Relaxed structures: In0.125Al0.875As0.75P0.25/AlAs on GaAs(110)

Each layer is strained to the substrate's lattice, and an alloy is one quasirandom cell.

Bulk In0.125Al0.875As0.75P0.25, strained in its (110) plane (14 Al, 12 As, 2 In and 4 P atoms), relaxed in r2SCAN+rVV10:
32
Lattice="7.9917 0 0 0 11.302 0 0 0 8.0196" pbc="T T T"
As 2.013 4.361 0.91
As 5.973 4.269 1.012
Al 4.015 5.732 1.036
Al 7.969 5.703 0.992
As 5.987 9.848 0.997
As 2.006 9.871 1.009
Al 4.016 11.29 0.986
Al 7.972 11.278 0.988
As 7.884 1.401 2.933
As 4.104 1.311 3.034
In 2.02 2.84 3
Al 5.972 2.877 3.046
P 4.004 7.053 3.02
As 7.985 7.079 3.029
Al 2.056 8.443 3.043
Al 5.937 8.45 3.035
P 5.982 4.253 5.007
Al 7.932 5.643 5.021
Al 4.052 5.676 4.984
P 2.102 9.789 5.006
P 5.89 9.772 5.012
Al 4.008 11.202 5.029
In 7.982 11.201 5.026
As 2.006 4.34 5.101
As 4.005 1.399 6.992
Al 2.024 2.851 7.021
Al 5.969 2.885 6.982
As 4.014 7.066 7.01
As 7.975 7.098 6.993
Al 2.019 8.478 6.982
Al 5.975 8.488 6.985
As 7.985 1.49 7.09

A superlattice of the two layers (60 Al, 56 As, 4 In and 8 P atoms), relaxed in r2SCAN:
128
Lattice="7.9917 0 0 0 11.302 0 0 0 32.0927" pbc="T T T"
As 2.009 4.353 0.877
As 5.976 4.262 1.033
Al 4.013 5.729 1.024
Al 7.97 5.693 0.998
As 5.986 9.829 1.013
Al 4.015 11.273 0.998
Al 7.972 11.258 0.965
As 2.005 9.863 1.054
As 7.882 1.394 2.906
As 4.108 1.3 3.041
In 2.023 2.831 2.978
P 4.003 7.032 3.023
As 7.985 7.065 3.038
Al 5.935 8.432 3.049
Al 5.972 2.871 3.059
Al 2.058 8.424 3.067
P 5.984 4.241 5.019
Al 7.934 5.63 5.028
Al 4.051 5.66 4.988
P 2.103 9.778 5.019
P 5.891 9.761 5.019
Al 4.009 11.191 5.036
In 7.984 11.196 5.012
As 2.005 4.32 5.095
As 4.005 1.387 6.998
Al 2.023 2.839 7.024
Al 5.97 2.872 6.988
As 4.014 7.053 7.011
As 7.976 7.084 7
Al 2.018 8.466 6.99
Al 5.976 8.476 6.991
As 7.985 1.475 7.087
As 2.013 4.343 8.943
As 5.974 4.256 9.032
Al 7.97 5.689 9.016
As 5.987 9.837 9.023
As 2.006 9.862 9.031
Al 4.016 11.278 9.011
Al 7.972 11.267 9.011
Al 4.014 5.717 9.056
As 7.883 1.385 10.965
In 2.02 2.828 11.046
P 4.003 7.04 11.036
As 4.106 1.298 11.059
Al 5.974 2.865 11.064
As 7.987 7.066 11.051
Al 2.056 8.43 11.058
Al 5.938 8.434 11.059
P 5.983 4.249 13.014
Al 7.932 5.638 13.048
Al 4.052 5.671 13.002
P 5.888 9.744 13.043
P 2.104 9.772 13.018
Al 4.011 11.183 13.05
In 7.98 11.181 13.061
As 2.006 4.335 13.154
As 4.006 1.394 14.998
Al 5.971 2.875 14.977
As 4.009 7.041 15.04
As 7.979 7.078 15.031
Al 2.018 8.463 14.989
Al 5.975 8.477 15.03
As 7.983 1.487 15.114
Al 2.022 2.838 15.073
Al 3.997 0.017 17.031
As 5.989 4.244 17.02
Al 7.991 5.663 17.035
As 1.997 9.896 16.998
As 5.995 9.906 17.027
Al 7.99 0.021 17.065
As 2.002 4.247 17.074
Al 3.997 5.658 17.055
As 3.994 1.42 19.043
Al 5.994 2.834 19.035
As 0 7.075 19.039
As 3.996 7.083 19.046
Al 1.996 8.497 19.024
Al 5.996 8.495 19.036
As 0.002 1.42 19.072
Al 1.998 2.836 19.069
Al 3.996 0.011 21.049
As 5.993 4.249 21.043
Al -0.001 5.667 21.049
As 1.998 9.897 21.043
As 5.994 9.897 21.049
Al -0.001 0.01 21.067
As 1.999 4.254 21.062
Al 3.997 5.67 21.052
As 0 1.425 23.065
As 3.996 1.421 23.057
Al 1.999 2.84 23.06
Al 5.993 2.842 23.056
As 3.997 7.075 23.06
As 7.991 7.075 23.056
Al 1.998 8.49 23.055
Al 5.993 8.49 23.056
Al 3.996 0.012 25.065
Al 7.991 0.011 25.066
As 5.993 4.25 25.067
As 1.999 4.254 25.058
Al 3.997 5.669 25.069
Al 7.991 5.667 25.064
As 1.998 9.897 25.067
As 5.993 9.897 25.063
As 0 1.427 27.063
As 3.995 1.423 27.07
Al 1.999 2.839 27.053
Al 5.993 2.841 27.077
As 3.997 7.074 27.08
As 7.99 7.075 27.073
Al 1.998 8.491 27.081
Al 5.993 8.493 27.073
Al 0.002 0.024 29.069
Al 3.994 0.021 29.083
As 1.998 4.242 29.052
As 5.993 4.24 29.096
Al 0 5.659 29.077
Al 3.995 5.659 29.086
As 1.996 9.904 29.091
As 5.995 9.914 29.072
As 0.001 1.416 31.084
As 3.994 1.415 31.104
Al 2 2.842 31.058
Al 5.991 2.838 31.114
As 4 7.089 31.079
As 7.986 7.082 31.072
Al 1.997 8.494 31.103
Al 5.993 8.489 31.064
